Relaxed surfaces of MgZnSe2 (I-42d)

Miller indices refer to the conventional cell with roughly a = 5.8 Å, c = 11.6 Å. A slab's termination, or an adsorbate's site, needn't be the most stable one. Unless it was free, the lattice is the bulk crystal's, which may come from another functional.

A (110) slab (6 Mg, 12 Se and 6 Zn atoms), relaxed in r2SCAN:
24
Lattice="7.0975 0 0 -2.3269 6.7052 0 0 0 24.7348" pbc="T T F"
Se -1.195 5.83 7.028
Se 3.582 2.602 7.123
Mg 3.321 0.157 7.655
Zn 5.672 3.577 7.719
Se 0.115 2.519 9.239
Zn 2.473 3.289 9.173
Mg -2.271 6.654 9.185
Se 2.438 5.752 9.395
Se 3.587 2.412 11.233
Mg -1.095 3.295 11.385
Se -1.061 5.874 11.353
Zn 1.283 6.653 11.395
Mg 2.453 3.295 13.35
Zn -2.265 6.653 13.34
Se 2.488 5.874 13.382
Se 0.038 2.412 13.502
Se -1.11 5.752 15.34
Se 3.664 2.519 15.496
Mg 1.278 6.654 15.549
Zn -1.076 3.289 15.562
Zn 2.123 3.577 17.016
Mg 6.87 0.157 17.08
Se 0.033 2.602 17.612
Se 2.353 5.83 17.707

A (102) slab (10 Mg, 20 Se and 10 Zn atoms), relaxed in r2SCAN:
40
Lattice="5.8189 0 0 0 16.4078 0 0 0 22.6518" pbc="T T F"
Se 4.383 2.158 7.051
Se 4.446 6.15 7.096
Se 4.313 10.131 7.132
Se 4.256 14.348 7.057
Mg 5.535 0.011 7.609
Mg 5.529 12.267 7.602
Zn 5.503 4.127 7.745
Zn 5.508 8.172 7.744
Mg 3.022 2.054 9.207
Mg 3.014 6.152 9.215
Zn 3.032 10.246 9.199
Se 1.641 12.291 9.234
Zn 3.053 14.334 9.174
Se 1.478 4.102 9.339
Se 1.552 8.26 9.254
Se 1.581 16.329 9.306
Se 4.437 14.39 11.248
Se 4.53 2.026 11.326
Se 4.348 10.23 11.326
Mg 0.103 12.279 11.294
Zn 0.095 16.378 11.278
Zn 0.095 4.081 11.374
Se 4.437 6.069 11.404
Mg 0.103 8.18 11.358
Se 1.581 4.13 13.345
Se 1.478 16.357 13.313
Mg 3.022 1.998 13.445
Se 1.641 8.168 13.418
Se 1.552 12.2 13.398
Mg 3.014 14.307 13.436
Zn 3.053 6.125 13.478
Zn 3.032 10.214 13.453
Zn 5.508 12.288 14.908
Zn 5.503 16.333 14.906
Mg 5.535 4.04 15.043
Mg 5.529 8.192 15.05
Se 4.313 10.329 15.52
Se 4.383 1.894 15.601
Se 4.256 6.112 15.594
Se 4.446 14.309 15.556

A (103) slab (16 Mg, 32 Se and 16 Zn atoms), relaxed in r2SCAN with the first 22 atoms held:
64
Lattice="10.8671 0 0 3.1158 11.2129 0 0 0 27.1759" pbc="T T F"
Se 3.92 3.44 11.529
Se 5.478 9.047 11.529
Zn 5.395 1.52 11.981
Zn 6.953 7.127 11.981
Se 7.698 2.296 12.383
Se 9.256 7.903 12.383
Zn 9.271 0.443 12.784
Zn 10.829 6.05 12.784
Se 0.658 1.327 13.236
Se 2.216 6.933 13.236
Mg 3.838 4.973 13.588
Mg 5.395 10.579 13.588
Se 4.631 0.317 13.99
Se 6.189 5.924 13.99
Mg 7.713 3.896 14.391
Mg 9.271 9.502 14.391
Se 10.113 4.739 14.743
Se 11.671 10.345 14.743
Zn 11.589 2.819 15.195
Zn 13.147 8.426 15.195
Se 3.025 3.595 15.597
Se 4.583 9.201 15.597
Se 6.376 9.469 7.3
Se 4.638 3.114 7.434
Mg 3.646 0.823 7.871
Se 8.833 2.411 8.245
Se 10.165 7.858 8.209
Mg 7.68 7.55 8.349
Mg 6.464 1.878 8.562
Se 3.097 6.639 8.959
Se 1.429 1.025 9.178
Zn 11.638 6.29 9.192
Zn 9.924 0.638 9.289
Zn 4.412 4.631 9.381
Zn 5.614 10.057 9.435
Se 6.782 5.703 9.925
Se 5.328 0.088 9.981
Mg 10.042 9.294 10.3
Mg 8.527 3.834 10.372
Se 10.903 4.635 10.804
Se 12.425 10.148 10.823
Mg 3.126 8.039 11.083
Mg 1.561 2.594 11.199
Zn 6.024 7.264 15.935
Zn 4.477 1.68 16.045
Se 8.389 8.184 16.406
Se 6.756 2.689 16.481
Mg 8.416 0.723 16.84
Mg 10.102 6.322 16.848
Se 10.746 1.669 17.159
Se 12.483 7.256 17.29
Mg 3.059 5.063 17.789
Zn 7.107 4.618 17.904
Zn 8.918 9.95 17.939
Se 3.896 0.208 17.968
Mg 5.415 9.255 18.017
Se 5.383 6.296 18.084
Zn 10.784 3.597 18.651
Zn 12.777 9.251 18.702
Mg 1.671 1.11 18.979
Se 9.13 5.219 18.951
Se 10.871 10.673 18.969
Se 2.05 3.58 19.66
Se 3.871 9.99 19.822

A (100) slab (8 Mg, 16 Se and 8 Zn atoms), relaxed in r2SCAN:
32
Lattice="5.8189 0 0 0 11.5663 0 0 0 25.9577" pbc="T T F"
Zn 0.023 5.704 8.297
Se 1.574 7.319 8.436
Se 4.288 4.1 8.544
Se 4.185 10.02 8.606
Se 1.664 1.653 8.669
Mg 5.791 0.082 9.431
Zn 2.91 0.004 9.969
Zn 0.12 2.989 10.013
Mg 2.889 5.738 10
Mg 5.741 8.557 10.002
Se 4.484 1.412 11.439
Se 1.441 10.156 11.461
Se 1.332 4.415 11.584
Se 4.32 7.149 11.613
Mg 2.932 2.91 12.861
Zn 2.867 8.645 12.89
Zn 5.777 5.813 13.068
Mg 0.023 11.548 13.097
Se 1.411 7.309 14.344
Se 4.241 10.043 14.374
Se 1.575 1.479 14.519
Se 4.35 4.302 14.496
Zn 3.029 11.469 15.945
Zn 0.001 2.888 15.988
Mg 2.832 5.901 15.955
Mg 5.799 8.72 15.958
Mg 2.881 2.81 16.527
Se 4.574 1.238 17.289
Se 1.276 4.438 17.352
Se 1.379 10.358 17.414
Se 4.484 7.139 17.521
Zn 2.932 8.754 17.66
